Relaxed structures: Fm-3m Yb(111) on Pnma YF3(101)

4 cells of Yb(111) on 1 of YF3(101), with [1-21] along [010]; the film is strained by +4.3% and +1.9% in the plane and −1.1% along its normal. The learned potential PET-MAD placed the film on the substrate, for up to three pairs of terminations. DFT then relaxed up to 6 Å on each side of the interface, with the rest of the substrate held and the rest of the film rigid, and the same atoms of each slab alone.

The interface (F72Y24Yb16), relaxed in r2SCAN+rVV10:
112
Lattice="6.835 0 0 0 7.7075 0 0 0 46.08" pbc="T T F"
F 1.708 5.775 6.524
F 1.711 2.042 7.064
F 3.787 0.319 7.287
F 6.468 0.318 7.286
Y 1.709 4.046 7.861
Y 1.708 7.634 7.957
F 3.89 3.416 8.079
F 6.363 3.417 8.079
Y 5.126 1.412 8.633
F 0.333 5.754 8.641
F 3.086 5.755 8.641
Y 5.126 4.994 9.256
F 0.44 1.247 9.474
F 2.978 1.247 9.475
F 5.129 7.212 9.866
F 1.71 3.67 10.05
F 5.128 2.976 10.42
F 1.708 7.031 10.749
F 3.86 5.313 11.087
F 6.392 5.312 11.088
Y 1.708 1.484 11.348
F 3.862 0.91 11.897
F 6.391 0.91 11.897
Y 1.708 5.082 11.863
F 0.431 3.228 12.263
F 2.986 3.228 12.263
Y 5.126 6.762 12.334
Y 5.126 2.603 12.783
F 0.431 6.507 13.106
F 2.986 6.507 13.106
F 5.126 4.795 13.501
F 1.709 1.163 13.652
F 5.126 0.525 14.111
F 1.709 4.601 14.263
F 3.849 2.889 14.657
F 6.404 2.889 14.657
Y 1.709 6.794 14.981
Y 1.709 2.634 15.43
F 3.849 6.168 15.501
F 6.404 6.168 15.501
F 0.431 0.785 15.849
F 2.986 0.785 15.849
Y 5.126 4.319 15.92
Y 5.126 0.159 16.369
F 0.431 4.064 16.693
F 2.986 4.064 16.693
F 5.126 2.352 17.087
F 1.709 6.427 17.239
F 5.126 5.79 17.698
F 1.709 2.158 17.849
F 3.849 0.446 18.244
F 6.404 0.446 18.244
Y 1.709 4.35 18.567
Y 1.709 0.191 19.016
F 3.849 3.725 19.087
F 6.404 3.725 19.087
F 0.431 6.049 19.435
F 2.986 6.049 19.435
Y 5.126 1.875 19.507
Y 5.126 5.423 19.956
F 0.431 1.62 20.279
F 2.986 1.62 20.279
F 5.126 7.616 20.674
F 1.709 3.984 20.825
F 5.126 3.346 21.284
F 1.709 7.422 21.435
F 3.849 5.71 21.83
F 6.404 5.71 21.83
Y 1.709 1.907 22.154
Y 1.712 5.46 22.617
F 3.835 1.265 22.676
F 6.407 1.269 22.655
F 0.437 3.613 23.023
F 2.982 3.609 23.011
Y 5.128 7.122 23.091
Y 5.13 2.963 23.525
F 0.428 6.844 23.919
F 3.001 6.843 23.942
F 5.124 5.157 24.258
F 1.663 1.519 24.418
F 5.15 0.835 24.834
F 1.712 4.974 25.118
F 3.837 3.225 25.358
F 6.399 3.211 25.389
Y 1.69 7.143 25.823
Y 1.706 2.998 26.19
F 6.381 6.461 26.378
F 3.794 6.42 26.486
F 2.988 1.123 26.574
F 0.455 1.139 26.74
Y 5.102 4.57 26.688
Y 5.115 0.53 27.121
F 0.389 4.226 27.543
F 3.054 4.003 27.609
F 5.144 2.59 27.744
F 5.074 4.986 28.9
Yb 4.03 2.9 29.844
Yb 0.547 4.88 29.801
Yb 0.662 0.866 30.183
Yb 4.096 6.703 30.175
Yb 6.245 2.918 32.931
Yb 2.794 4.79 32.932
Yb 2.909 0.983 33.007
Yb 6.314 6.705 33.025
Yb 5.119 0.966 35.919
Yb 1.701 2.893 35.919
Yb 5.119 4.82 35.919
Yb 1.701 6.747 35.919
Yb 0.509 0.968 39.048
Yb 3.927 2.895 39.048
Yb 0.509 4.822 39.048
Yb 3.927 6.749 39.048

The strained slab of Fm-3m Yb(111) alone (Yb16), relaxed in r2SCAN+rVV10:
16
Lattice="6.835 0 0 0 7.7075 0 0 0 23.04" pbc="T T F"
Yb 0.468 1.026 7.269
Yb 3.886 2.953 7.269
Yb 0.468 4.88 7.269
Yb 3.886 6.807 7.269
Yb 2.714 1.026 10.163
Yb 6.132 2.953 10.163
Yb 2.714 4.88 10.163
Yb 6.132 6.807 10.163
Yb 4.973 1.026 13.119
Yb 1.556 2.953 13.119
Yb 4.973 4.879 13.119
Yb 1.556 6.806 13.119
Yb 0.364 1.028 16.248
Yb 3.781 2.955 16.248
Yb 0.364 4.881 16.248
Yb 3.781 6.808 16.248
